Relaxed point defects in CaY2O4 (Fd-3m)

Each is one defect in a periodic cell, named by the atoms that it adds and removes. Nearby atoms may have rearranged, and its site needn't be the most stable one. Unless it was free, the lattice is the bulk crystal's, which may come from another functional.

Na in place of one Ca atom (Ca7NaO32Y16, charge +1, atomic moments summing to 1.8 μB), relaxed in r2SCAN:
56
Lattice="0 0 9.5997 0 -9.5997 0 9.5997 0 0" pbc="T T T"
O 7.086 -9.473 0.121
O 4.924 -7.334 0.119
O 2.279 -4.679 0.121
O 0.134 -2.527 0.12
Na 1.185 -8.377 1.219
Ca 5.993 -3.59 1.207
O 4.926 -9.476 2.262
O 7.074 -7.328 2.266
O 0.13 -4.671 2.267
O 2.281 -2.524 2.262
Y 7.202 -9.598 2.406
Y 4.794 -7.197 2.398
Y 2.402 -4.798 2.405
Y 0 -2.395 2.4
O 4.679 -4.918 2.527
O 7.32 -2.275 2.528
O 2.566 -7.018 2.578
O 9.424 -0.166 2.578
Ca 8.425 -6.023 3.574
Ca 3.606 -1.203 3.582
O 4.68 -7.067 4.676
O 2.524 -4.914 4.682
O 9.475 -2.275 4.677
O 7.315 -0.124 4.683
Y 2.401 -7.19 4.796
Y 4.798 -4.797 4.798
Y 7.201 -2.395 4.799
Y 9.594 0.001 4.798
O 2.279 -9.474 4.914
O 0.129 -7.33 4.928
O 7.084 -4.679 4.916
O 4.929 -2.528 4.92
Ca 5.994 -8.389 6.005
Ca 1.194 -3.591 6.006
O 0.136 -9.476 7.073
O 2.282 -7.334 7.069
O 4.929 -4.677 7.068
O 7.081 -2.527 7.068
Y 0.001 -7.196 7.202
Y 7.2 -4.797 7.2
Y 4.805 -2.404 7.193
Y 2.409 -0.006 7.185
O 7.321 -7.068 7.32
O 9.473 -4.918 7.32
O 2.53 -2.277 7.32
O 4.682 -0.128 7.318
Ca 3.604 -6.013 8.393
Ca 8.417 -1.203 8.394
O 9.423 -7.018 9.429
O 2.569 -0.168 9.427
O 7.315 -4.913 9.472
O 4.682 -2.276 9.467
Y 7.201 -7.189 9.596
Y 9.594 -4.8 9.596
Y 2.408 -2.409 9.591
Y 4.813 -0.005 9.59

Na in place of one Ca atom (Ca15NaO64Y32, charge -1), relaxed in r2SCAN:
112
Lattice="9.5997 -9.5997 0 9.5997 0 9.5997 0 -9.5997 9.5997" pbc="T T T"
O 7.064 -7.322 2.277
O 2.279 -2.536 2.277
Y 9.603 -11.98 2.398
Y 7.22 -9.598 2.398
O 4.674 -4.926 2.528
O 9.429 -9.77 2.57
Ca 8.413 -6.013 3.587
Ca 3.588 -1.187 3.587
O 9.475 -11.882 4.683
O 7.318 -9.726 4.683
O 4.674 -7.071 4.673
O 2.529 -4.927 4.673
Y 7.202 -11.999 4.798
Y 9.602 -9.598 4.78
Y 4.8 -4.801 4.799
O 11.878 -9.478 4.936
O 9.723 -7.323 4.936
O 7.077 -4.677 4.923
O 4.925 -2.524 4.923
Ca 10.804 -13.2 6
Ca 6.001 -8.396 6
O 7.074 -12.127 7.072
O 9.727 -9.473 7.08
O 2.279 -7.323 7.063
O 11.874 -7.326 7.08
O 4.924 -4.677 7.076
O 7.077 -2.523 7.076
Y 9.603 -16.802 7.22
Y 7.203 -14.402 7.201
Y 4.799 -11.999 7.201
Y 2.399 -9.598 7.219
Y 11.998 -9.597 7.199
Y 9.604 -7.203 7.199
Y 7.201 -4.8 7.2
Y 4.8 -2.399 7.2
O 9.476 -14.517 7.317
O 12.129 -11.873 7.326
O 4.684 -9.726 7.317
O 14.274 -9.728 7.326
O 7.327 -7.071 7.326
O 9.472 -4.926 7.326
Ca 8.4 -10.801 8.399
Ca 3.588 -6.013 8.413
Ca 13.201 -5.999 8.399
Ca 8.414 -1.187 8.413
O 9.431 -16.63 9.43
O 2.572 -9.77 9.428
O 7.318 -14.517 9.474
O 4.684 -11.883 9.474
O 14.274 -11.873 9.471
O 12.125 -9.725 9.475
O 9.476 -7.075 9.475
O 7.327 -4.926 9.471
Y 7.221 -16.802 9.602
Y 9.603 -14.42 9.602
Y 2.399 -11.98 9.602
Y 11.998 -12 9.602
Y 4.782 -9.598 9.601
Y 14.401 -9.597 9.602
Y 7.2 -7.203 9.602
Y 9.603 -4.799 9.602
O 11.878 -14.263 9.722
O 9.728 -12.12 9.726
O 7.082 -9.473 9.726
O 16.664 -9.478 9.722
O 4.938 -7.323 9.722
O 14.521 -7.327 9.726
O 11.874 -4.68 9.726
O 9.724 -2.536 9.722
Na 10.801 -17.999 10.8
Ca 6.001 -13.2 10.803
Ca 15.6 -13.2 10.796
Ca 10.8 -8.4 10.799
O 9.723 -14.263 11.877
O 11.874 -12.119 11.873
O 4.937 -9.478 11.877
O 14.52 -9.474 11.873
O 7.081 -7.326 11.873
O 9.727 -4.68 11.873
Y 14.38 -16.802 11.997
Y 11.998 -14.419 11.997
Y 9.604 -12 11.997
Y 7.2 -9.597 11.997
Y 14.401 -7.203 11.996
Y 11.998 -4.8 11.997
O 14.283 -14.517 12.125
O 7.327 -11.873 12.128
O 16.918 -11.883 12.125
O 9.476 -9.725 12.125
O 12.125 -7.075 12.124
O 12.171 -16.629 12.17
Ca 13.201 -10.801 13.201
Ca 8.4 -6 13.2
O 14.283 -16.674 14.282
O 12.126 -14.517 14.282
O 9.472 -11.873 14.273
O 7.327 -9.728 14.273
Y 11.998 -16.802 14.38
Y 14.399 -14.402 14.398
Y 7.201 -11.999 14.399
Y 9.603 -9.597 14.4
Y 11.998 -7.203 14.4
O 16.674 -14.273 14.526
O 14.528 -12.128 14.526
O 11.874 -9.474 14.519
O 9.727 -7.327 14.52
Ca 15.6 -18.003 15.599
Ca 10.797 -13.2 15.599
O 14.528 -14.273 16.672
O 9.723 -9.478 16.663
O 16.918 -16.675 16.917
O 12.127 -11.883 16.916
